Relaxed structures: Pmmn Cu3Al(100) on I4/mcm CoSn2(110)

2 cells of Cu3Al(100) on 2 of CoSn2(110), with [010] along [1-1-1]; the film is strained by +4.9% and +0.1% in the plane and −1.3% along its normal. The learned potential PET-MAD placed the film on the substrate, for up to three pairs of terminations. DFT then relaxed up to 6 Å on each side of the interface, with the rest of the substrate held and the rest of the film rigid, and the same atoms of each slab alone.

The interface (12 Al, 12 Co, 36 Cu and 24 Sn atoms), relaxed in r2SCAN+rVV10:
84
Lattice="5.207 0 0 0.4256 9.2516 0 0 0 38.4" pbc="T T F"
Sn 4.624 0.359 7.334
Sn 1.994 1.96 7.336
Sn 2.233 4.985 7.334
Sn 4.811 6.585 7.336
Sn 4.717 3.47 8.751
Sn 2.326 8.096 8.751
Co 0.706 1.159 9.644
Co 2.113 3.472 9.646
Co 3.523 5.785 9.644
Co 4.929 8.097 9.646
Sn 3.307 1.158 10.271
Sn 0.917 5.783 10.271
Sn 0.759 2.707 11.787
Sn 3.46 4.233 11.787
Sn 3.576 7.333 11.787
Sn 1.069 8.859 11.787
Sn 3.308 1.156 13.258
Sn 0.917 5.782 13.258
Co 0.704 1.156 13.998
Co 2.112 3.469 13.998
Co 3.52 5.782 13.998
Co 4.929 8.095 13.998
Sn 4.717 3.464 14.772
Sn 2.326 8.097 14.798
Sn 4.6 0.361 16.214
Sn 2.011 1.931 16.199
Sn 2.211 4.999 16.175
Sn 4.829 6.578 16.189
Sn 4.69 3.441 17.796
Sn 2.355 8.081 17.913
Co 2.105 3.454 18.427
Co 3.517 5.755 18.402
Co 0.697 1.161 18.477
Co 4.985 8.084 18.486
Sn 0.885 5.729 18.839
Sn 3.29 1.168 18.93
Al 0.877 2.709 20.597
Cu 3.606 7.353 20.649
Cu 2.282 5.034 20.809
Cu 1.931 0.37 20.907
Cu 4.668 0.434 20.868
Cu 3.448 2.865 20.857
Cu 4.737 5.057 20.89
Al 0.97 7.481 20.892
Cu 2.046 3.576 22.838
Cu 4.705 3.557 22.845
Cu 0.658 1.27 22.882
Al 3.254 1.273 22.863
Cu 0.865 5.871 22.857
Al 3.457 5.909 22.876
Cu 2.275 8.189 22.878
Cu 4.837 8.187 22.871
Cu 1.997 0.423 24.911
Cu 4.591 0.444 24.909
Al 0.816 2.755 24.91
Cu 3.421 2.775 24.904
Cu 2.202 5.046 24.904
Cu 4.8 5.059 24.904
Al 1.009 7.375 24.906
Cu 3.613 7.389 24.927
Cu 0.645 1.238 26.961
Al 3.248 1.239 26.96
Cu 2.067 3.568 26.958
Cu 4.678 3.558 26.962
Cu 0.858 5.864 26.961
Al 3.46 5.865 26.96
Cu 2.28 8.193 26.958
Cu 4.891 8.184 26.962
Cu 1.984 0.431 28.997
Cu 4.572 0.446 28.998
Cu 3.392 2.748 28.988
Al 0.794 2.755 29.01
Cu 2.196 5.057 28.997
Cu 4.785 5.072 28.998
Al 1.007 7.381 29.01
Cu 3.605 7.374 28.988
Cu 0.633 1.247 31.03
Cu 2.056 3.57 31.031
Cu 4.648 3.558 31.021
Cu 0.846 5.873 31.03
Cu 2.268 8.196 31.031
Cu 4.861 8.184 31.021
Al 3.233 1.257 31.114
Al 3.446 5.883 31.114

The strained slab of Pmmn Cu3Al(100) alone (12 Al and 36 Cu atoms), relaxed in r2SCAN+rVV10:
48
Lattice="5.207 0 0 0.4256 9.2516 0 0 0 24" pbc="T T F"
Al 0.838 2.734 6.827
Al 1.049 7.361 6.827
Cu 2.029 0.429 6.891
Cu 4.638 0.446 6.913
Cu 3.436 2.756 6.908
Cu 2.241 5.056 6.891
Cu 4.85 5.07 6.913
Cu 3.647 7.378 6.908
Al 3.25 1.246 8.925
Cu 2.054 3.572 8.927
Cu 4.68 3.56 8.926
Cu 0.868 5.877 8.95
Al 3.463 5.871 8.926
Cu 2.266 8.197 8.927
Cu 4.891 8.186 8.925
Cu 0.655 1.251 8.95
Cu 1.986 0.438 10.974
Cu 4.58 0.452 10.973
Al 0.798 2.764 10.974
Cu 3.402 2.781 10.968
Cu 2.198 5.063 10.974
Cu 4.792 5.077 10.973
Al 1.01 7.39 10.974
Cu 3.615 7.407 10.968
Cu 0.65 1.241 13.021
Al 3.252 1.242 13.02
Cu 2.072 3.57 13.018
Cu 4.683 3.561 13.022
Cu 0.863 5.866 13.021
Al 3.465 5.867 13.02
Cu 2.285 8.196 13.018
Cu 4.896 8.186 13.022
Cu 3.397 2.751 15.048
Cu 3.61 7.377 15.048
Cu 1.989 0.434 15.057
Cu 4.577 0.449 15.058
Al 0.799 2.758 15.07
Cu 2.201 5.06 15.057
Cu 4.79 5.074 15.058
Al 1.012 7.384 15.07
Cu 0.638 1.25 17.09
Cu 2.061 3.573 17.091
Cu 4.654 3.561 17.081
Cu 0.851 5.876 17.09
Cu 2.273 8.199 17.091
Cu 4.866 8.187 17.081
Al 3.238 1.26 17.173
Al 3.451 5.886 17.173

The interface (12 Al, 12 Co, 36 Cu and 24 Sn atoms), relaxed in r2SCAN+rVV10:
84
Lattice="5.207 0 0 0.4256 9.2516 0 0 0 38.4" pbc="T T F"
Sn 1.375 2.332 6.57
Sn 4.191 6.958 6.57
Sn 4.222 3.772 7.453
Sn 1.831 8.398 7.453
Co 0.718 1.159 8.846
Co 2.114 3.458 8.844
Co 3.534 5.785 8.846
Co 4.93 8.084 8.844
Sn 3.337 1.143 9.146
Sn 0.947 5.768 9.146
Sn 0.748 2.715 10.881
Sn 3.471 4.226 10.908
Sn 3.564 7.341 10.881
Sn 1.081 8.852 10.908
Sn 3.308 1.156 12.344
Sn 0.917 5.782 12.344
Co 0.704 1.156 13.085
Co 2.112 3.469 13.085
Co 3.52 5.782 13.085
Co 4.929 8.095 13.085
Sn 4.716 3.469 13.825
Sn 2.325 8.095 13.825
Sn 4.546 0.393 15.295
Sn 2.064 1.907 15.29
Sn 2.163 5.024 15.288
Sn 4.889 6.54 15.294
Sn 2.323 8.091 17.146
Sn 4.715 3.466 17.15
Co 0.7 1.147 17.309
Co 2.115 3.467 17.305
Co 3.523 5.788 17.304
Co 4.929 8.092 17.332
Sn 4.594 0.39 19.316
Sn 2.084 1.893 19.251
Sn 2.143 5.043 19.251
Sn 4.828 6.537 19.308
Cu 0.706 1.169 21.52
Cu 3.313 1.158 21.52
Cu 0.905 5.782 21.506
Cu 3.506 5.78 21.527
Cu 4.915 8.089 21.537
Cu 4.696 3.466 21.614
Al 2.307 8.104 21.613
Al 2.091 3.465 21.662
Al 4.654 0.333 23.603
Cu 2.049 0.373 23.605
Cu 0.82 2.619 23.628
Cu 3.431 2.639 23.62
Cu 2.264 5.01 23.617
Al 4.867 4.977 23.607
Cu 1.041 7.254 23.598
Cu 3.656 7.289 23.612
Al 2.306 8.103 25.637
Cu 0.697 1.169 25.662
Cu 3.309 1.154 25.66
Al 2.094 3.475 25.653
Cu 4.697 3.46 25.652
Cu 0.913 5.802 25.66
Cu 3.524 5.79 25.659
Cu 4.915 8.082 25.666
Cu 2.041 0.362 27.707
Al 4.645 0.361 27.707
Cu 0.831 2.658 27.704
Cu 3.427 2.667 27.709
Cu 2.253 4.987 27.707
Al 4.858 4.986 27.707
Cu 1.044 7.284 27.704
Cu 3.64 7.293 27.709
Cu 0.702 1.168 29.744
Cu 3.321 1.154 29.744
Cu 4.713 3.477 29.735
Cu 0.915 5.794 29.744
Cu 3.534 5.78 29.744
Cu 4.926 8.103 29.735
Al 2.104 3.47 29.756
Al 2.317 8.096 29.756
Cu 2.053 0.352 31.776
Cu 0.843 2.655 31.777
Cu 3.457 2.667 31.767
Cu 2.266 4.978 31.776
Cu 1.056 7.281 31.777
Cu 3.67 7.293 31.767
Al 4.66 0.343 31.86
Al 4.872 4.968 31.86

The interface (12 Al, 12 Co, 36 Cu and 24 Sn atoms), relaxed in r2SCAN+rVV10:
84
Lattice="5.207 0 0 0.4256 9.2516 0 0 0 38.4" pbc="T T F"
Sn 3.301 1.159 7.104
Sn 0.91 5.785 7.104
Co 0.698 1.153 8.048
Co 2.112 3.47 8.048
Co 3.515 5.779 8.048
Co 4.929 8.095 8.048
Sn 4.716 3.47 8.365
Sn 2.325 8.096 8.365
Sn 4.568 0.388 10.108
Sn 2.042 1.925 10.106
Sn 2.177 5.014 10.108
Sn 4.858 6.551 10.106
Sn 4.716 3.47 11.476
Sn 2.325 8.095 11.476
Co 0.704 1.156 12.285
Co 2.112 3.469 12.285
Co 3.52 5.782 12.285
Co 4.929 8.095 12.285
Sn 3.308 1.156 13.026
Sn 0.917 5.782 13.026
Sn 0.768 2.699 14.498
Sn 3.454 4.238 14.5
Sn 3.586 7.331 14.503
Sn 1.064 8.855 14.504
Sn 3.302 1.139 15.977
Sn 0.923 5.79 15.978
Co 0.703 1.141 16.695
Co 2.11 3.464 16.707
Co 3.52 5.795 16.704
Co 4.931 8.087 16.739
Sn 4.714 3.468 17.512
Sn 2.326 8.091 17.582
Sn 2.009 1.932 18.846
Sn 4.601 0.386 18.879
Sn 2.21 5.001 18.851
Sn 4.836 6.549 18.89
Al 2.323 8.088 20.999
Cu 0.702 1.17 21.105
Cu 3.311 1.166 21.076
Cu 4.723 3.476 21.071
Cu 0.904 5.774 21.094
Cu 3.526 5.766 21.099
Cu 4.929 8.095 21.097
Al 2.129 3.468 21.252
Al 4.558 1.984 23.139
Cu 2.18 6.596 23.111
Cu 0.989 8.903 23.132
Cu 3.579 8.921 23.096
Cu 1.948 1.926 23.183
Cu 0.772 4.298 23.15
Cu 3.402 4.332 23.176
Al 4.775 6.616 23.168
Cu 0.693 1.147 25.2
Cu 3.314 1.129 25.181
Al 2.128 3.468 25.191
Cu 4.734 3.481 25.187
Cu 0.923 5.791 25.183
Cu 3.527 5.777 25.203
Al 2.345 8.095 25.164
Cu 4.942 8.117 25.198
Cu 1.968 1.959 27.24
Al 4.57 1.96 27.239
Cu 0.794 4.279 27.241
Cu 3.39 4.288 27.237
Cu 2.181 6.584 27.24
Al 4.783 6.585 27.239
Cu 1.007 8.904 27.241
Cu 3.603 8.914 27.237
Cu 0.688 1.167 29.277
Cu 3.306 1.152 29.276
Al 2.117 3.476 29.289
Cu 4.715 3.469 29.267
Cu 0.9 5.792 29.277
Cu 3.519 5.778 29.276
Al 2.329 8.102 29.289
Cu 4.928 8.095 29.267
Cu 1.956 1.968 31.309
Cu 0.764 4.279 31.3
Cu 3.378 4.291 31.31
Cu 2.168 6.594 31.309
Cu 0.977 8.905 31.3
Cu 3.591 8.917 31.31
Al 4.556 1.978 31.393
Al 4.769 6.604 31.393
